Relaxed structures: WSeTe on CdI2

In the stack, the two sheets are strained by up to about 3% to share a cell.

The stack (Cd12I24Se19Te19W19), relaxed in r2SCAN+rVV10:
93
Lattice="14.8192 0 0 -7.4096 12.8338 0 0 0 24.8241" pbc="T T F"
I 2.47 -0.001 7.012
I 9.877 0 7.011
I -1.235 2.139 7.012
I 6.174 2.138 7.012
I 2.471 4.279 7.012
I 9.879 4.278 7.012
I -1.233 6.417 7.012
I 6.175 6.418 7.012
I -4.939 8.555 7.012
I 2.47 8.557 7.011
I -1.234 10.693 7.011
I 6.174 10.696 7.012
Cd 7.41 -0.001 8.724
Cd 3.707 2.14 8.721
Cd 11.112 2.139 8.724
Cd -0.001 4.28 8.721
Cd 7.41 4.278 8.727
Cd -3.705 6.417 8.725
Cd 3.706 6.419 8.724
Cd 0 8.556 8.724
Cd 7.41 8.554 8.725
Cd -3.703 10.692 8.723
Cd 3.703 10.694 8.724
Cd 7.409 12.832 8.721
I 12.341 0.002 10.438
I 1.238 2.142 10.429
I 8.646 2.142 10.45
I -2.475 4.288 10.443
I 4.95 4.278 10.445
I 1.238 6.423 10.444
I -2.472 8.554 10.448
I 4.937 8.551 10.448
I 1.234 10.694 10.45
I 8.64 10.685 10.438
I -2.463 12.828 10.44
I 8.642 6.415 10.453
Te 10.064 1.293 14.34
Te 6.936 2.647 14.337
Te 12.793 3.315 14.35
Te 3.812 3.995 14.348
Te 9.672 4.671 14.334
Te 0.696 5.341 14.349
Te 6.548 6.025 14.334
Te -2.419 6.697 14.338
Te 3.428 7.373 14.339
Te 9.282 8.055 14.337
Te 0.309 8.725 14.338
Te 6.164 9.406 14.343
Te -2.811 10.083 14.343
Te 3.044 10.752 14.339
Te -0.082 12.106 14.338
Te 4.204 0.625 14.353
Te 1.088 1.969 14.364
Te -5.928 11.435 14.356
Te 5.777 12.779 14.355
W 0.31 0.17 16.225
W 6.16 0.847 16.21
W 12.009 1.52 16.215
W 3.04 2.197 16.221
W 8.89 2.871 16.204
W -0.083 3.546 16.221
W 5.77 4.224 16.207
W 11.619 4.897 16.207
W 2.649 5.574 16.211
W 8.5 6.25 16.202
W -0.471 6.925 16.208
W 5.38 7.6 16.206
W -3.589 8.275 16.207
W 2.26 8.95 16.205
W 8.112 9.626 16.212
W -0.858 10.303 16.208
W 4.99 10.977 16.212
W -3.979 11.654 16.217
W 1.869 12.329 16.206
Se 4.212 0.62 17.836
Se 10.057 1.296 17.83
Se 1.09 1.973 17.842
Se 6.941 2.648 17.829
Se 12.785 3.323 17.837
Se 3.823 4 17.834
Se 9.668 4.673 17.826
Se 0.7 5.352 17.834
Se 6.551 6.025 17.827
Se -2.421 6.698 17.829
Se 3.431 7.375 17.829
Se 9.281 8.049 17.829
Se 0.311 8.726 17.829
Se 6.159 9.4 17.831
Se -2.807 10.075 17.831
Se 3.037 10.752 17.829
Se -5.928 11.425 17.839
Se -0.079 12.104 17.83
Se 5.767 12.776 17.838
